Relaxed crystal structures

SrCu11 (I41/amd), relaxed in r2SCAN:
{"group": "I4_1/amd", "origin": 2, "cell": {"a": 10.04, "c": 6.505}, "sites": [["Sr", "4a", 0, 0.75, 0.125], ["Cu", "4b", 0, 0.25, 0.375], ["Cu", "8d", 0, 0, 0.5], ["Cu", "32i", 0.1249, 0.0433, 0.1879]]}

NaCu9Si3 (C2/m), relaxed in r2SCAN:
{"group": "C2/m", "cell": {"a": 4.807, "b": 11.794, "c": 6.243, "beta": 110.85}, "sites": [["Na", "2a", 0, 0, 0], ["Cu", "2c", 0, 0, 0.5], ["Cu", "8j", 0.1004, 0.3881, 0.221], ["Cu", "8j", 0.1626, 0.1764, 0.3472], ["Si", "2d", 0, 0.5, 0.5], ["Si", "4e", 0.25, 0.25, 0]]}

Cu6Sn5 (C2/c), relaxed in r2SCAN:
{"group": "C2/c", "cell": {"a": 10.985, "b": 7.275, "c": 9.833, "beta": 98.59}, "sites": [["Cu", "4a", 0, 0, 0], ["Cu", "4e", 0, 0.1616, 0.25], ["Cu", "8f", 0.1014, 0.475, 0.2034], ["Cu", "8f", 0.1937, 0.0045, 0.8915], ["Sn", "4e", 0, 0.8012, 0.25], ["Sn", "8f", 0.1081, 0.3373, 0.4707], ["Sn", "8f", 0.2136, 0.1557, 0.143]]}

Cu6Sn5 (C2/c), relaxed in LDA:
{"group": "C2/c", "cell": {"a": 10.795, "b": 7.157, "c": 9.673, "beta": 98.61}, "sites": [["Cu", "4a", 0, 0, 0], ["Cu", "4e", 0, 0.1607, 0.25], ["Cu", "8f", 0.1015, 0.4732, 0.2036], ["Cu", "8f", 0.1935, 0.0045, 0.8907], ["Sn", "4e", 0, 0.7999, 0.25], ["Sn", "8f", 0.1079, 0.3373, 0.4711], ["Sn", "8f", 0.2134, 0.1549, 0.1427]]}

CaCu2In (P63/mmc), relaxed in r2SCAN:
{"group": "P6_3/mmc", "cell": {"a": 4.441, "c": 9.733}, "sites": [["Ca", "2c", "1/3", "2/3", 0.25], ["In", "2a", 0, 0, 0], ["Cu", "4f", "1/3", "2/3", 0.546]]}

CaPd2Cu3 (Cmmm), relaxed in r2SCAN:
{"group": "Cmmm", "cell": {"a": 5.479, "b": 8.689, "c": 4.032}, "sites": [["Ca", "2a", 0, 0, 0], ["Cu", "4i", 0, 0.3447, 0], ["Cu", "2c", 0.5, 0, 0.5], ["Pd", "4f", 0.25, 0.25, 0.5]]}
